Relaxed structures: I-42d CuInSe2(110) on P42/mnm SnO2(100)

2 cells of CuInSe2(110) on 6 of SnO2(100), with [1-10] along [01-2]; the film is strained by +0.4% and −4.2% in the plane and +1.8% along its normal. The learned potential PET-MAD placed the film on the substrate, for up to three pairs of terminations. DFT then relaxed up to 6 Å on each side of the interface, with the rest of the substrate held and the rest of the film rigid, and the same atoms of each slab alone.

The interface (22 Cu, 22 In, 96 O, 44 Se and 48 Sn atoms), relaxed in r2SCAN+rVV10:
232
Lattice="6.4097 4.7519 0 -6.4097 9.5039 0 0 0 56" pbc="T T F"
O -0.001 1.725 7.192
O -3.206 6.477 7.192
O -0.001 6.477 7.192
O 3.204 6.477 7.192
O -3.206 11.229 7.192
O -0.001 11.229 7.192
Sn 1.601 2.321 8.226
Sn -1.603 7.073 8.226
Sn 1.601 7.073 8.226
Sn 4.806 7.073 8.226
Sn -1.603 11.825 8.226
Sn 1.601 11.825 8.226
O 0 3.425 9.085
O 3.205 3.425 9.085
O -3.205 8.177 9.085
O 0 8.177 9.085
O 3.205 8.177 9.085
O 0 12.929 9.085
O -1.604 5.725 9.743
O 1.601 5.725 9.743
O 4.806 5.725 9.743
O -4.809 10.477 9.743
O -1.604 10.477 9.743
O 1.601 10.477 9.743
Sn -0.001 0.005 10.628
Sn -3.206 4.757 10.628
Sn -0.001 4.757 10.628
Sn 3.203 4.757 10.628
Sn -3.206 9.509 10.628
Sn -0.001 9.509 10.628
O -1.604 3.822 11.536
O 1.601 3.822 11.536
O 4.806 3.822 11.536
O -4.809 8.574 11.536
O -1.604 8.574 11.536
O 1.601 8.574 11.536
O 0 1.451 12.087
O -3.205 6.203 12.087
O 0 6.203 12.087
O 3.205 6.203 12.087
O -3.205 10.955 12.087
O 0 10.955 12.087
Sn -1.602 2.376 13
Sn 1.602 2.376 13
Sn -4.807 7.128 13
Sn -1.602 7.128 13
Sn 1.602 7.128 13
Sn -1.602 11.88 13
O 0 3.3 13.924
O 3.205 3.3 13.924
O -3.205 8.052 13.924
O 0 8.052 13.924
O 3.205 8.052 13.924
O 0 12.803 13.924
O -1.602 5.676 14.453
O 1.602 5.676 14.453
O 4.807 5.676 14.453
O -4.807 10.427 14.453
O -1.602 10.427 14.453
O 1.602 10.427 14.453
Sn 0 0 15.376
Sn -3.205 4.752 15.376
Sn 0 4.752 15.376
Sn 3.205 4.752 15.376
Sn -3.205 9.504 15.376
Sn 0 9.504 15.376
O -1.602 3.828 16.299
O 1.602 3.828 16.299
O 4.807 3.828 16.299
O -4.807 8.58 16.299
O -1.602 8.58 16.299
O 1.602 8.58 16.299
O 0 1.452 16.828
O -3.205 6.204 16.828
O 0 6.204 16.828
O 3.205 6.204 16.828
O -3.205 10.956 16.828
O 0 10.956 16.828
Sn -1.602 2.376 17.752
Sn 1.602 2.376 17.752
Sn -4.807 7.128 17.752
Sn -1.602 7.128 17.752
Sn 1.602 7.128 17.752
Sn -1.602 11.88 17.752
O 0 3.3 18.675
O 3.205 3.3 18.675
O -3.205 8.052 18.675
O 0 8.052 18.675
O 3.205 8.052 18.675
O 0 12.803 18.675
O -1.602 5.676 19.204
O 1.602 5.676 19.204
O 4.807 5.676 19.204
O -4.807 10.427 19.204
O -1.602 10.427 19.204
O 1.602 10.427 19.204
Sn 0 0 20.128
Sn -3.205 4.752 20.128
Sn 0 4.752 20.128
Sn 3.205 4.752 20.128
Sn -3.205 9.504 20.128
Sn 0 9.504 20.128
O -1.602 3.822 21.044
O 4.808 3.8 21.006
O -4.809 8.573 21.02
O -1.6 8.576 21.037
O 1.61 8.559 21.027
O 1.594 3.829 21.061
O 0.005 1.44 21.632
O -3.205 6.183 21.608
O -0.001 6.189 21.594
O 3.226 6.173 21.629
O -3.236 10.926 21.611
O 0.011 10.929 21.595
Sn -1.582 2.405 22.519
Sn -1.597 7.142 22.508
Sn 1.602 7.114 22.48
Sn -4.8 7.172 22.488
Sn -1.614 11.841 22.459
Sn 1.589 2.41 22.561
O 3.247 3.383 23.313
O -0.047 12.866 23.307
O -3.187 8.13 23.366
O 0.031 8.115 23.358
O 3.195 8.086 23.39
O -0.029 3.392 23.467
O -1.586 5.799 24.043
O 1.563 10.543 23.983
O 4.822 5.794 24.079
O 1.605 5.855 24.108
O -4.8 10.574 24.098
O -1.608 10.587 24.107
Sn 3.188 4.715 24.813
Sn 3.165 9.537 24.763
Sn 0.019 14.178 24.819
Sn -0.024 9.459 24.866
Sn -3.181 9.418 24.992
Sn 0.047 4.746 25.065
O -4.853 8.504 25.634
O 1.72 3.785 25.743
O -1.52 8.6 25.831
O -1.756 4.143 25.932
O 4.761 4.086 25.954
O 1.597 8.964 25.982
Se 0.301 5.834 27.612
Se -3.432 10.451 27.572
Se 3.517 6.991 27.808
Cu 1.398 8.011 27.77
In -1.899 12.587 27.845
Se 0.546 12.077 27.931
In -1.88 4.581 28.098
Cu -5.572 9.554 28.449
Cu 0.779 4.209 29.339
In -2.313 8.792 29.339
Se 0.284 8.945 29.621
Se 0.194 1.836 29.809
Se -3.058 6.293 29.786
Se 3.143 3.853 29.939
Cu 0.982 11.168 30.062
In 4.047 6.23 30.18
Se 0.127 5.126 31.63
Cu -2.242 5.325 31.814
In 0.795 7.624 31.811
Se -2.8 9.883 31.801
Se 0.009 12.384 31.803
In -5.347 10.032 31.906
Cu -2.398 12.232 31.885
Se 3.381 7.801 32.086
Se 3.47 4.106 33.798
Se -2.94 6.482 33.798
In 0.892 4.06 33.906
Cu 4.094 6.422 33.91
Cu -2.316 8.798 33.91
In 0.892 11.188 33.906
Se 0.061 1.598 34.051
Se 0.061 8.726 34.051
Se 3.263 7.539 35.864
Se -3.146 9.915 35.864
In -2.31 5.248 36.009
Cu 0.886 7.61 36.01
Cu -5.523 9.986 36.01
In -2.31 12.376 36.009
Se 0.268 5.293 36.118
Se 0.268 12.421 36.118
Se 0.265 1.73 37.962
Se 0.265 8.858 37.962
Cu 0.889 4.046 38.074
In 4.096 6.436 38.07
In -2.313 8.812 38.07
Cu 0.889 11.174 38.074
Se 3.266 3.974 38.215
Se -3.144 6.35 38.215
Se 0.058 5.163 40.028
Se 0.058 12.291 40.028
Cu -2.319 5.234 40.174
In 0.895 7.624 40.173
In -5.515 10 40.173
Cu -2.319 12.362 40.174
Se 3.473 7.669 40.282
Se -2.937 10.045 40.282
Se 3.47 4.106 42.125
Se -2.94 6.482 42.125
In 0.892 4.06 42.233
Cu 4.094 6.422 42.238
Cu -2.316 8.798 42.238
In 0.892 11.188 42.233
Se 0.061 1.598 42.379
Se 0.061 8.726 42.379
Se 3.264 7.522 44.178
Se -3.145 9.898 44.178
In -2.346 5.235 44.328
Cu 0.876 7.604 44.347
Cu -5.533 9.98 44.347
In -2.346 12.363 44.328
Se 0.238 5.289 44.465
Se 0.238 12.417 44.465
Se 0.332 1.841 46.25
Se 0.332 8.969 46.25
In 4.191 6.422 46.36
In -2.218 8.798 46.36
Se 3.198 4.014 46.483
Se -3.211 6.39 46.483
Cu 0.751 4.3 46.625
Cu 0.751 11.428 46.625
Cu -2.002 4.893 47.805
Cu -2.002 12.021 47.805
In 1.063 7.136 47.895
In -5.347 9.512 47.895
Se 3.498 7.585 48.565
Se -2.912 9.961 48.565
Se 0.089 5.03 48.788
Se 0.089 12.158 48.788

The strained slab of I-42d CuInSe2(110) alone (22 Cu, 22 In and 44 Se atoms), relaxed in r2SCAN+rVV10:
88
Lattice="6.4097 4.7519 0 -6.4097 9.5039 0 0 0 34.56" pbc="T T F"
Se 0.438 5.297 6.59
Se 0.438 12.424 6.59
Se 3.354 7.538 6.731
Se -3.056 9.914 6.731
In -1.853 4.926 7.482
Cu 1.135 7.295 7.513
Cu -5.275 9.671 7.513
In -1.853 12.054 7.482
Cu 0.763 4.272 8.709
Cu 0.763 11.399 8.709
Se 0.259 1.841 8.882
In 4.081 6.377 8.928
In -2.329 8.753 8.929
Se 0.259 8.969 8.882
Se 3.167 3.964 9.122
Se -3.243 6.34 9.122
Se 0.079 5.2 10.866
Se 0.079 12.328 10.866
Cu -2.311 5.238 11.043
In 0.916 7.667 11.04
In -5.494 10.043 11.04
Cu -2.311 12.366 11.043
Se 3.492 7.673 11.14
Se -2.918 10.049 11.14
Se 3.477 4.13 12.984
Se -2.933 6.506 12.984
In 0.899 4.083 13.093
Cu 4.101 6.445 13.097
Cu -2.309 8.821 13.097
In 0.899 11.211 13.093
Se 0.068 1.622 13.238
Se 0.068 8.75 13.238
Se 3.27 7.563 15.05
Se -3.139 9.939 15.05
In -2.303 5.271 15.196
Cu 0.893 7.634 15.197
Cu -5.516 10.01 15.197
In -2.303 12.399 15.196
Se 0.275 5.317 15.304
Se 0.275 12.445 15.304
Se 0.272 1.754 17.148
Se 0.272 8.882 17.148
Cu 0.896 4.069 17.261
In 4.104 6.459 17.256
In -2.306 8.835 17.256
Cu 0.896 11.197 17.261
Se 3.273 3.998 17.402
Se -3.137 6.374 17.402
Se 0.065 5.187 19.214
Se 0.065 12.315 19.214
Cu -2.312 5.258 19.361
In 0.902 7.647 19.359
In -5.508 10.023 19.359
Cu -2.312 12.386 19.361
Se 3.48 7.693 19.468
Se -2.93 10.069 19.468
Se 3.477 4.13 21.312
Se -2.933 6.506 21.312
In 0.899 4.083 21.42
Cu 4.101 6.445 21.424
Cu -2.309 8.821 21.424
In 0.899 11.211 21.42
Se 0.068 1.622 21.566
Se 0.068 8.75 21.566
Se 3.271 7.545 23.365
Se -3.138 9.922 23.365
In -2.339 5.258 23.515
Cu 0.883 7.627 23.534
Cu -5.526 10.003 23.534
In -2.339 12.386 23.515
Se 0.245 5.313 23.652
Se 0.245 12.441 23.652
Se 0.339 1.864 25.437
Se 0.339 8.992 25.437
In 4.198 6.446 25.546
In -2.211 8.822 25.546
Se 3.205 4.038 25.669
Se -3.204 6.414 25.669
Cu 0.758 4.323 25.812
Cu 0.758 11.451 25.812
Cu -1.995 4.916 26.992
Cu -1.995 12.044 26.992
In 1.07 7.16 27.081
In -5.34 9.536 27.081
Se 3.505 7.609 27.752
Se -2.905 9.985 27.752
Se 0.096 5.054 27.974
Se 0.096 12.182 27.974
